Relaxed surfaces of Fe8Co (I4/mmm)

Miller indices refer to the conventional cell with roughly a = 8.6 Å, c = 2.8 Å. A slab's termination, or an adsorbate's site, needn't be the most stable one. Unless it was free, the lattice is the bulk crystal's, which may come from another functional.

A (110) slab with O added as an adsorbate (6 Co, 48 Fe and 1 O atoms, net moment 142.6 μB), relaxed in r2SCAN with the first 27 atoms held:
55
Lattice="4.2648 6.0725 0 -4.2648 6.0725 0 0 0 24.2867" pbc="T T F"
Fe 0 1.989 5.831
Fe -1.422 4.084 5.831
Fe 1.422 4.084 5.831
Fe -1.422 8.061 5.831
Fe 1.422 8.061 5.831
Fe 0 10.156 5.831
Co -2.843 6.072 5.898
Co 0 6.072 5.898
Co 2.843 6.072 5.898
Fe 0 0 7.824
Fe -1.422 2.033 7.84
Fe 1.422 2.033 7.84
Fe 0 4.039 7.84
Fe -1.422 6.072 7.824
Fe 1.422 6.072 7.824
Fe 0 8.105 7.84
Fe -1.422 10.112 7.84
Fe 1.422 10.112 7.84
Fe 0 2.031 9.862
Fe -1.422 4.042 9.862
Fe 1.422 4.042 9.862
Fe -2.843 6.072 9.894
Fe 0 6.072 9.894
Fe 2.843 6.072 9.894
Fe -1.422 8.103 9.862
Fe 1.422 8.103 9.862
Fe 0 10.114 9.862
Fe -2.846 4.071 11.894
Fe 0.003 4.071 11.894
Fe 2.843 4.072 11.892
Co -1.422 6.074 11.877
Co 1.425 6.072 11.881
Co 4.261 6.072 11.881
Fe -2.847 8.076 11.887
Fe 0.004 8.076 11.887
Fe 2.843 8.072 11.896
Fe -0.005 2.023 13.936
Fe -1.422 4.031 13.914
Fe 1.418 4.038 13.941
Fe -2.844 6.067 13.861
Fe 0.001 6.067 13.861
Fe 2.843 6.066 13.88
Fe -1.422 8.106 13.902
Fe 1.427 8.095 13.936
Fe 0.003 10.111 13.941
Fe 1.414 6.017 15.888
Fe -1.422 6.069 15.852
Fe -2.828 8.053 15.9
Fe -0.015 8.053 15.9
Fe -1.422 10.108 15.949
Fe 0.008 12.09 15.888
Fe 0.008 4.016 15.991
Fe 2.843 7.971 16.033
Fe 1.413 10.089 15.991
O -1.422 3.483 17.079

A (110) slab with O added as an adsorbate (6 Co, 48 Fe and 1 O atoms, net moment 142.7 μB), relaxed in r2SCAN with the first 27 atoms held:
55
Lattice="4.2648 6.0725 0 -4.2648 6.0725 0 0 0 24.2867" pbc="T T F"
Fe 0 0 5.882
Fe -2.843 4.054 5.867
Fe 0 4.054 5.867
Fe 2.843 4.054 5.867
Fe -1.422 6.072 5.882
Fe 1.422 6.072 5.882
Fe -2.843 8.091 5.867
Fe 0 8.091 5.867
Fe 2.843 8.091 5.867
Fe 0 2.032 7.862
Fe -1.422 4.041 7.862
Fe 1.422 4.041 7.862
Fe -2.843 6.072 7.904
Fe 0 6.072 7.904
Fe 2.843 6.072 7.904
Fe -1.422 8.104 7.862
Fe 1.422 8.104 7.862
Fe 0 10.113 7.862
Co 0 0 9.894
Fe -2.843 4.074 9.894
Fe 0 4.074 9.894
Fe 2.843 4.074 9.894
Co -1.422 6.072 9.894
Co 1.422 6.072 9.894
Fe -2.843 8.071 9.894
Fe 0 8.071 9.894
Fe 2.843 8.071 9.894
Fe 0.004 2.035 11.917
Fe -1.422 4.046 11.918
Fe 1.421 4.043 11.922
Fe -2.841 6.075 11.881
Fe -0.002 6.075 11.881
Fe 2.843 6.077 11.876
Fe -1.422 8.104 11.93
Fe 1.417 8.107 11.917
Fe 0.001 10.116 11.922
Fe -1.422 2.029 13.927
Fe -0.001 4.031 13.942
Fe 1.421 6.063 13.943
Fe -1.422 10.114 13.93
Fe 1.423 10.104 13.942
Fe 0.001 12.136 13.943
Fe -1.422 6.074 13.957
Fe -2.835 8.105 13.963
Fe -0.009 8.105 13.963
Fe -0.038 1.929 15.933
Co -2.841 6.046 15.856
Co -0.002 6.046 15.856
Co 2.843 6.052 15.878
Fe 1.46 8.001 15.933
Fe 1.35 4.046 16.004
Fe -1.422 4.057 15.962
Fe 0.072 10.119 16.004
Fe -1.422 7.975 16.103
O -1.422 9.625 17.056

A (110) slab with O added as an adsorbate (6 Co, 48 Fe and 1 O atoms, net moment 142.7 μB), relaxed in r2SCAN with the first 27 atoms held:
55
Lattice="4.2648 6.0725 0 -4.2648 6.0725 0 0 0 24.2867" pbc="T T F"
Fe 0 1.989 5.831
Fe -1.422 4.084 5.831
Fe 1.422 4.084 5.831
Fe -1.422 8.061 5.831
Fe 1.422 8.061 5.831
Fe 0 10.156 5.831
Co -2.843 6.072 5.898
Co 0 6.072 5.898
Co 2.843 6.072 5.898
Fe 0 0 7.824
Fe -1.422 2.033 7.84
Fe 1.422 2.033 7.84
Fe 0 4.039 7.84
Fe -1.422 6.072 7.824
Fe 1.422 6.072 7.824
Fe 0 8.105 7.84
Fe -1.422 10.112 7.84
Fe 1.422 10.112 7.84
Fe 0 2.031 9.862
Fe -1.422 4.042 9.862
Fe 1.422 4.042 9.862
Fe -2.843 6.072 9.894
Fe 0 6.072 9.894
Fe 2.843 6.072 9.894
Fe -1.422 8.103 9.862
Fe 1.422 8.103 9.862
Fe 0 10.114 9.862
Co 0 0 11.889
Fe -2.843 4.07 11.896
Fe -0.003 4.069 11.888
Fe 2.846 4.069 11.888
Co -1.422 6.072 11.889
Co 1.422 6.072 11.871
Fe -2.843 8.075 11.896
Fe -0.003 8.076 11.888
Fe 2.846 8.076 11.888
Fe -0.003 2.019 13.941
Fe 1.422 4.019 13.907
Fe -1.418 4.054 13.941
Fe -2.843 6.072 13.859
Fe 0.028 6.072 13.865
Fe 2.815 6.072 13.865
Fe -1.418 8.091 13.941
Fe 1.422 8.126 13.907
Fe -0.003 10.126 13.941
Fe 0.074 3.973 15.91
Fe 2.769 3.973 15.91
Fe 1.422 6.072 15.914
Fe 0.074 8.171 15.91
Fe 2.769 8.171 15.91
Fe -2.843 4.159 15.994
Fe -1.152 6.072 15.981
Fe 3.995 6.072 15.981
Fe -2.843 7.986 15.994
O -2.843 6.072 16.795

A (110) slab (6 Co and 48 Fe atoms, net moment 142.8 μB), relaxed in r2SCAN with the first 27 atoms held:
54
Lattice="4.2648 6.0725 0 -4.2648 6.0725 0 0 0 24.2867" pbc="T T F"
Fe 0 1.989 5.831
Fe -1.422 4.084 5.831
Fe 1.422 4.084 5.831
Fe -1.422 8.061 5.831
Fe 1.422 8.061 5.831
Fe 0 10.156 5.831
Co -2.843 6.072 5.898
Co 0 6.072 5.898
Co 2.843 6.072 5.898
Fe 0 0 7.824
Fe -1.422 2.033 7.84
Fe 1.422 2.033 7.84
Fe 0 4.039 7.84
Fe -1.422 6.072 7.824
Fe 1.422 6.072 7.824
Fe 0 8.105 7.84
Fe -1.422 10.112 7.84
Fe 1.422 10.112 7.84
Fe 0 2.031 9.862
Fe -1.422 4.042 9.862
Fe 1.422 4.042 9.862
Fe -2.843 6.072 9.894
Fe 0 6.072 9.894
Fe 2.843 6.072 9.894
Fe -1.422 8.103 9.862
Fe 1.422 8.103 9.862
Fe 0 10.114 9.862
Co 0 0 11.883
Fe -2.843 4.072 11.889
Fe 0 4.072 11.889
Fe 2.843 4.072 11.889
Co -1.421 6.072 11.883
Co 1.422 6.072 11.882
Fe -2.843 8.073 11.889
Fe 0 8.073 11.889
Fe 2.843 8.073 11.889
Fe 0 2.031 13.924
Fe -1.421 4.041 13.924
Fe 1.422 4.041 13.924
Fe -2.843 6.072 13.875
Fe 0.001 6.072 13.872
Fe 2.843 6.072 13.872
Fe -1.421 8.104 13.924
Fe 1.422 8.104 13.924
Fe 0 10.113 13.924
Fe -2.843 4.057 15.92
Fe 0.001 4.054 15.921
Fe 2.842 4.054 15.921
Fe -1.418 6.072 15.897
Fe 1.422 6.072 15.901
Fe 4.261 6.072 15.897
Fe -2.843 8.088 15.92
Fe 0.001 8.091 15.921
Fe 2.842 8.091 15.921
